Relaxed structures: Fm-3m LaH2(111) on P63/mmc Nb2GaC(0001)

4 cells of LaH2(111) on 7 of Nb2GaC(0001), with [01-1] along [5-4-10]; the film is strained by +3.5% and +3.5% in the plane and −0.9% along its normal. The learned potential PET-MAD placed the film on the substrate, for up to three pairs of terminations. DFT then relaxed up to 6 Å on each side of the interface, with the rest of the substrate held and the rest of the film rigid, and the same atoms of each slab alone.

The interface (14 C, 14 Ga, 32 H, 16 La and 28 Nb atoms), relaxed in r2SCAN+rVV10:
104
Lattice="-1.5631 8.122 0 -6.2523 -5.4146 0 0 0 38.4" pbc="T T F"
Ga -6.249 -3.614 6.913
Ga -4.686 -0.906 6.913
Ga -1.56 -0.906 6.913
Ga -6.249 1.801 6.913
Ga -3.123 1.801 6.913
Ga -4.686 4.508 6.913
Ga -1.56 4.508 6.913
Nb -6.254 -1.805 9.015
Nb -3.128 -1.805 9.015
Nb -4.691 0.902 9.015
Nb -1.565 0.902 9.015
Nb -6.254 3.61 9.015
Nb -3.128 3.61 9.015
Nb -1.565 6.317 9.015
C -4.692 -2.708 10.24
C -6.256 0 10.24
C -3.129 0 10.24
C -0.003 0 10.24
C -4.692 2.707 10.24
C -1.566 2.707 10.24
C -3.129 5.414 10.24
Nb -6.255 -3.61 11.465
Nb -4.692 -0.903 11.465
Nb -1.566 -0.903 11.465
Nb -6.255 1.805 11.465
Nb -3.129 1.805 11.465
Nb -4.692 4.512 11.465
Nb -1.566 4.512 11.465
Ga -6.252 -1.805 13.627
Ga -3.126 -1.805 13.627
Ga -4.689 0.902 13.627
Ga -1.563 0.902 13.627
Ga -6.252 3.61 13.627
Ga -3.126 3.61 13.627
Ga -1.563 6.317 13.627
Nb -6.252 -3.633 15.784
Nb -4.683 -0.907 15.783
Nb -1.566 -0.922 15.763
Nb -6.245 1.803 15.809
Nb -3.15 1.788 15.805
Nb -4.685 4.477 15.813
Nb -1.574 4.498 15.78
C -4.674 -2.718 17.005
C -6.259 0.009 17.008
C -3.145 0.027 17.026
C -7.781 2.704 17.026
C -1.575 2.685 17.001
C -3.15 5.379 17.028
C -4.691 2.702 17.093
Nb -6.25 -1.799 18.129
Nb -3.109 -1.755 18.208
Nb -1.542 0.869 18.191
Nb -1.604 6.322 18.191
Nb -4.765 0.886 18.304
Nb -3.079 3.562 18.288
Nb -6.225 3.69 18.305
H -1.565 -0.913 19.407
H -4.655 -3.908 20.22
H -5.195 0.636 20.227
H -2.626 3.324 20.206
La -6.25 -1.774 20.972
La -6.953 2.175 21.15
La -3.079 1.045 21.159
La -4.03 4.952 21.153
H -3.935 -1.269 21.842
H -0.69 1.36 21.843
H -1.611 5.369 21.839
H -4.693 2.72 21.938
H -6.237 -1.784 23.438
H -3.107 0.939 23.626
H -7.011 2.259 23.625
H -3.92 4.982 23.628
La -3.901 -1.313 24.291
La -0.756 1.363 24.288
La -4.677 2.721 24.348
La -1.569 5.415 24.29
H -4.679 -3.588 25.093
H -1.552 -0.881 25.093
H -5.46 0.473 25.093
H -2.334 3.18 25.093
H -3.897 -1.332 26.759
H -0.771 1.375 26.759
H -4.678 2.729 26.759
H -1.552 5.436 26.759
La -4.679 -3.589 27.541
La -1.553 -0.882 27.541
La -5.46 0.472 27.541
La -2.334 3.179 27.541
H -6.245 -1.782 28.344
H -3.119 0.925 28.344
H -7.026 2.279 28.344
H -3.9 4.986 28.344
H -4.679 -3.596 30.039
H -1.553 -0.888 30.039
H -5.46 0.465 30.039
H -2.334 3.172 30.039
La -6.239 -1.783 30.678
La -3.113 0.924 30.678
La -7.02 2.278 30.678
La -3.894 4.985 30.678
H -3.9 -1.332 31.52
H -0.774 1.375 31.52
H -4.681 2.729 31.52
H -1.555 5.436 31.52

The strained slab of Fm-3m LaH2(111) alone (32 H and 16 La atoms), relaxed in r2SCAN+rVV10:
48
Lattice="-1.5631 8.122 0 -6.2523 -5.4146 0 0 0 25.6" pbc="T T F"
H -4.694 -3.615 7.214
H -1.567 -0.908 7.214
H -5.475 0.446 7.214
H -2.349 3.153 7.214
La -6.257 -1.811 8.078
La -3.131 0.896 8.078
La -7.039 2.25 8.077
La -3.913 4.957 8.077
H -3.914 -1.363 8.703
H -0.787 1.344 8.703
H -4.696 2.698 8.703
H -1.569 5.405 8.703
H -6.257 -1.816 10.414
H -3.131 0.891 10.414
H -7.039 2.245 10.414
H -3.913 4.952 10.413
La -3.915 -1.371 11.177
La -0.789 1.337 11.177
La -4.696 2.69 11.177
La -1.57 5.397 11.177
H -4.692 -3.616 11.969
H -1.566 -0.908 11.969
H -5.474 0.445 11.969
H -2.347 3.153 11.969
H -3.91 -1.36 13.635
H -0.784 1.348 13.635
H -4.692 2.701 13.635
H -1.566 5.409 13.635
La -4.692 -3.616 14.417
La -1.566 -0.909 14.417
La -5.474 0.445 14.417
La -2.348 3.152 14.417
H -6.258 -1.81 15.22
H -3.132 0.898 15.22
H -7.04 2.251 15.22
H -3.913 4.958 15.22
H -4.692 -3.623 16.915
H -1.566 -0.916 16.915
H -5.474 0.438 16.915
H -2.348 3.145 16.915
La -6.252 -1.811 17.554
La -3.126 0.897 17.554
La -7.034 2.25 17.554
La -3.908 4.958 17.554
H -3.913 -1.359 18.396
H -0.787 1.348 18.396
H -4.695 2.702 18.396
H -1.569 5.409 18.396
